Relaxed structures from a DFT study of B2H6 adsorbed on Ge(100)-(2×1), with one H on each dimer atom

They can include metastable forms and reference structures, such as a clean host or a free molecule. Learned potentials proposed many of the starting structures, and made any amorphous part.

A slab (B2Ge56H30), relaxed in r2SCAN+rVV10 with the first 32 atoms held:
88
Lattice="11.3135 0 0 0 11.3135 0 0 0 32" pbc="T T F"
H 3.677 0.849 5.007
H 9.331 0.846 5
H 4.808 1.98 5.007
H 10.467 1.982 5
H 0.846 3.674 5
H 6.505 3.677 5.007
H 1.982 4.811 5
H 7.637 4.808 5.007
H 3.674 6.503 5
H 9.334 6.505 5.007
H 4.811 7.639 5
H 10.465 7.637 5.007
H 0.849 9.334 5.007
H 6.503 9.331 5
H 1.98 10.465 5.007
H 7.639 10.467 5
Ge 2.828 0 5.937
Ge 8.485 0 5.937
Ge 0 2.828 5.937
Ge 5.657 2.828 5.937
Ge 2.828 5.657 5.937
Ge 8.485 5.657 5.937
Ge 0 8.485 5.937
Ge 5.657 8.485 5.937
Ge 1.414 1.414 7.352
Ge 7.071 1.414 7.352
Ge 4.243 4.243 7.352
Ge 9.899 4.243 7.352
Ge 1.414 7.071 7.352
Ge 7.071 7.071 7.352
Ge 4.243 9.899 7.352
Ge 9.899 9.899 7.352
Ge 11.291 0.024 8.758
Ge 8.508 2.807 8.758
Ge 2.805 2.851 8.758
Ge 0.022 5.633 8.758
Ge 5.636 5.679 8.758
Ge 2.851 8.464 8.758
Ge 8.463 8.506 8.758
Ge 5.678 11.291 8.758
Ge 4.24 1.413 10.082
Ge 7.074 4.244 10.083
Ge 9.898 7.068 10.083
Ge 1.415 9.902 10.083
Ge 9.901 1.417 10.255
Ge 1.412 4.24 10.255
Ge 4.243 7.072 10.252
Ge 7.07 9.899 10.253
Ge 2.825 0.003 11.449
Ge 5.657 2.829 11.438
Ge 0 8.485 11.438
Ge 8.489 5.653 11.451
Ge 8.485 0.001 11.709
Ge -0.001 2.829 11.723
Ge 2.828 5.657 11.709
Ge 5.657 8.485 11.713
Ge 1.496 1.333 13.015
Ge 6.987 1.497 12.994
Ge 4.326 4.16 12.994
Ge 9.818 4.325 13.018
Ge 7.154 6.988 13.002
Ge 1.331 7.155 12.994
Ge 9.982 9.816 12.994
Ge 4.16 9.982 13.002
Ge 5.129 0.531 14.258
Ge 3.368 2.299 14.259
Ge 7.945 3.356 14.262
Ge 6.184 5.125 14.258
Ge 10.786 6.197 14.262
Ge 9.017 7.958 14.258
Ge 2.297 9.013 14.258
Ge 0.53 10.774 14.259
H 5.509 0.157 15.701
H 3.016 2.689 15.703
H 11.308 2.831 15.669
H 8.294 2.963 15.706
H 5.803 5.5 15.701
H 11.179 5.848 15.706
H 8.642 8.339 15.701
H 2.671 8.633 15.701
H 0.14 11.128 15.703
B 11.134 3.011 16.835
H 10.344 3.805 17.232
H 10.907 1.855 17.415
H 0.981 3.239 17.407
H 1.542 1.29 17.602
B 0.751 2.085 17.994
H 0.57 2.272 19.154

A slab (B2Ge56H30), relaxed in r2SCAN+rVV10 with the first 32 atoms held:
88
Lattice="11.3135 0 0 0 11.3135 0 0 0 32" pbc="T T F"
H 3.677 0.849 5.007
H 9.331 0.846 5
H 4.808 1.98 5.007
H 10.467 1.982 5
H 0.846 3.674 5
H 6.505 3.677 5.007
H 1.982 4.811 5
H 7.637 4.808 5.007
H 3.674 6.503 5
H 9.334 6.505 5.007
H 4.811 7.639 5
H 10.465 7.637 5.007
H 0.849 9.334 5.007
H 6.503 9.331 5
H 1.98 10.465 5.007
H 7.639 10.467 5
Ge 2.828 0 5.937
Ge 8.485 0 5.937
Ge 0 2.828 5.937
Ge 5.657 2.828 5.937
Ge 2.828 5.657 5.937
Ge 8.485 5.657 5.937
Ge 0 8.485 5.937
Ge 5.657 8.485 5.937
Ge 1.414 1.414 7.352
Ge 7.071 1.414 7.352
Ge 4.243 4.243 7.352
Ge 9.899 4.243 7.352
Ge 1.414 7.071 7.352
Ge 7.071 7.071 7.352
Ge 4.243 9.899 7.352
Ge 9.899 9.899 7.352
Ge 11.291 0.022 8.758
Ge 8.508 2.807 8.758
Ge 2.806 2.85 8.757
Ge 0.021 5.635 8.758
Ge 5.635 5.68 8.758
Ge 2.852 8.463 8.757
Ge 8.463 8.507 8.758
Ge 5.679 11.289 8.758
Ge 4.242 1.411 10.081
Ge 7.072 4.245 10.083
Ge 9.898 7.071 10.085
Ge 1.416 9.899 10.082
Ge 9.899 1.414 10.253
Ge 1.413 4.242 10.252
Ge 4.244 7.073 10.254
Ge 7.071 9.898 10.255
Ge 2.829 -0.001 11.447
Ge 5.658 2.826 11.438
Ge 8.483 5.659 11.45
Ge 0.002 8.485 11.442
Ge 8.485 -0.001 11.714
Ge 11.312 2.828 11.712
Ge 2.828 5.659 11.708
Ge 5.657 8.487 11.719
Ge 1.495 1.331 13.001
Ge 6.987 1.497 12.999
Ge 4.323 4.158 12.988
Ge 9.817 4.325 13.002
Ge 7.154 6.992 13.015
Ge 1.334 7.154 13
Ge 9.985 9.815 12.999
Ge 4.161 9.985 13.01
Ge 5.122 0.542 14.262
Ge 3.357 2.303 14.254
Ge 7.955 3.356 14.26
Ge 6.184 5.115 14.251
Ge 10.787 6.185 14.259
Ge 9.028 7.954 14.265
Ge 2.296 9.015 14.264
Ge 0.531 10.782 14.261
H 5.496 0.183 15.706
H 2.982 2.687 15.696
H 8.326 2.982 15.705
H 5.78 5.464 15.694
H 11.166 5.808 15.702
H 8.675 8.337 15.709
H 2.667 8.632 15.707
H 0.151 11.159 15.704
H 5.855 7.855 16.613
H 6.805 9.62 16.976
B 5.918 8.93 17.365
H 4.819 9.354 17.521
H 7.344 6.824 17.558
B 6.242 7.243 17.713
H 5.358 6.554 18.106
H 6.298 8.325 18.464
